Relaxed crystal structures

RbOs(PO4)2 (C2/m), relaxed in r2SCAN:
{"group": "C2/m", "cell": {"a": 8.179, "b": 5.194, "c": 8.383, "beta": 95.06}, "sites": [["Rb", "2a", 0, 0, 0], ["Os", "2c", 0, 0, 0.5], ["P", "4i", 0.3701, 0, 0.6915], ["O", "4i", 0.2344, 0, 0.5492], ["O", "4i", 0.3155, 0, 0.8546], ["O", "8j", 0.0198, 0.2604, 0.3358]]}

RbCuO2 (Cmcm), relaxed in r2SCAN:
{"group": "Cmcm", "cell": {"a": 4.839, "b": 11.877, "c": 5.407}, "sites": [["Rb", "4c", 0, 0.6915, 0.25], ["Cu", "4c", 0, -0.002, 0.25], ["O", "8f", 0, 0.1024, 0.0038]]}

RbNaCu2O4 (Pnma), relaxed in r2SCAN:
{"group": "Pbnm", "cell": {"a": 8.529, "b": 11.318, "c": 5.371}, "sites": [["Rb", "4c", 0.6182, 0.9536, 0.25], ["Na", "4c", 0.1129, 0.9484, 0.25], ["Cu", "4c", 0.8706, 0.7613, 0.25], ["Cu", "4c", 0.13, 0.2334, 0.25], ["O", "8d", 0.8944, 0.871, 0.0037], ["O", "8d", 0.8451, 0.658, -0.0062]]}

NaCuO2 (Cmcm), relaxed in r2SCAN:
{"group": "Cmcm", "cell": {"a": 3.579, "b": 10.823, "c": 5.324}, "sites": [["Na", "4c", 0, 0.7115, 0.25], ["Cu", "4c", 0, -0.0031, 0.25], ["O", "8f", 0, 0.1139, 0.006]]}

Rb3YTeO6 (R-3c), relaxed in r2SCAN:
{"group": "R-3c", "cell": {"a": 10.988, "c": 11.634}, "sites": [["Rb", "18e", 0.3562, 0, 0.25], ["Y", "6a", 0, 0, 0.25], ["Te", "6b", 0, 0, 0], ["O", "36f", 0.1455, 0.0116, 0.1041]]}

Rb3YTeO6 (R-3c), relaxed in PBEsol:
{"group": "R-3c", "cell": {"a": 10.923, "c": 11.594}, "sites": [["Rb", "18e", 0.3562, 0, 0.25], ["Y", "6a", 0, 0, 0.25], ["Te", "6b", 0, 0, 0], ["O", "36f", 0.1469, 0.0116, 0.1051]]}

Rb3ScTeO6 (R-3c), relaxed in r2SCAN:
{"group": "R-3c", "cell": {"a": 10.976, "c": 11.09}, "sites": [["Rb", "18e", 0.3559, 0, 0.25], ["Sc", "6a", 0, 0, 0.25], ["Te", "6b", 0, 0, 0], ["O", "36f", 0.1431, 0.0119, 0.1113]]}

Rb3CaIO6 (R-3c), relaxed in r2SCAN:
{"group": "R-3c", "cell": {"a": 10.87, "c": 11.812}, "sites": [["Rb", "18e", 0.3521, 0, 0.25], ["Ca", "6a", 0, 0, 0.25], ["I", "6b", 0, 0, 0], ["O", "36f", 0.1455, 0.0114, 0.0968]]}

Rb3SrIO6 (R-3c), relaxed in r2SCAN:
{"group": "R-3c", "cell": {"a": 10.823, "c": 12.426}, "sites": [["Rb", "18e", 0.3544, 0, 0.25], ["Sr", "6a", 0, 0, 0.25], ["I", "6b", 0, 0, 0], ["O", "36f", 0.1479, 0.0124, 0.0909]]}

Rb3ThSbO6 (R-3c), relaxed in r2SCAN:
{"group": "R-3c", "cell": {"a": 11.069, "c": 12.02}, "sites": [["Rb", "18e", 0.3616, 0, 0.25], ["Th", "6a", 0, 0, 0.25], ["Sb", "6b", 0, 0, 0], ["O", "36f", 0.1501, 0.0159, 0.1059]]}

Rb3HfSbO6 (R-3c), relaxed in r2SCAN:
{"group": "R-3c", "cell": {"a": 11.029, "c": 11.165}, "sites": [["Rb", "18e", 0.359, 0, 0.25], ["Hf", "6a", 0, 0, 0.25], ["Sb", "6b", 0, 0, 0], ["O", "36f", 0.1438, 0.0116, 0.1183]]}

Rb3BaIO6 (R-3c), relaxed in r2SCAN:
{"group": "R-3c", "cell": {"a": 10.764, "c": 13.134}, "sites": [["Rb", "18e", 0.3593, 0, 0.25], ["Ba", "6a", 0, 0, 0.25], ["I", "6b", 0, 0, 0], ["O", "36f", 0.1502, 0.0141, 0.0852]]}

Rb3YIrO6 (R-3c), relaxed in r2SCAN:
{"group": "R-3c", "cell": {"a": 10.88, "c": 11.49}, "sites": [["Rb", "18e", 0.3613, 0, 0.25], ["Y", "6a", 0, 0, 0.25], ["Ir", "6b", 0, 0, 0], ["O", "36f", 0.147, 0.0126, 0.1052]]}

Rb3SrIO6 (C2/c), relaxed in r2SCAN:
{"group": "C2/c", "cell": {"a": 10.342, "b": 10.705, "c": 13.756, "beta": 146.46}, "sites": [["I", "4a", 0, 0, 0], ["Rb", "4e", 0, 0.0008, 0.25], ["Sr", "4e", 0, 0.3885, 0.25], ["Rb", "8f", 0.464, 0.8135, 0.8889], ["O", "8f", 0.9512, 0.1454, 0.0484], ["O", "8f", 0.7731, 0.9174, 0.9349], ["O", "8f", 0.2477, 0.9426, 0.2368]]}

Rb3SrIO6 (C2/m), relaxed in r2SCAN:
{"group": "C2/m", "cell": {"a": 10.034, "b": 11.84, "c": 7.118, "beta": 94.08}, "sites": [["Rb", "4i", 0.1689, 0, 0.5994], ["Rb", "8j", 0.109, 0.248, 0.2624], ["Sr", "4i", 0.3169, 0, 0.103], ["I", "2a", 0, 0, 0], ["I", "2d", 0, 0.5, 0.5], ["O", "4i", 0.0846, 0, 0.2439], ["O", "4i", 0.4349, 0, 0.7529], ["O", "8j", 0.1237, 0.3879, 0.5888], ["O", "8j", 0.1246, 0.113, 0.9349]]}

Rb3SrIO6 (R3), relaxed in r2SCAN:
{"group": "R3", "cell": {"a": 6.109, "c": 19.544}, "sites": [["I", "3a", 0, 0, 0], ["Rb", "3a", 0, 0, 0.1786], ["Sr", "3a", 0, 0, 0.3549], ["Rb", "3a", 0, 0, 0.6191], ["Rb", "3a", 0, 0, 0.8137], ["O", "9b", 0.2759, 0.0497, 0.0564], ["O", "9b", 0.1973, 0.2869, 0.9438]]}
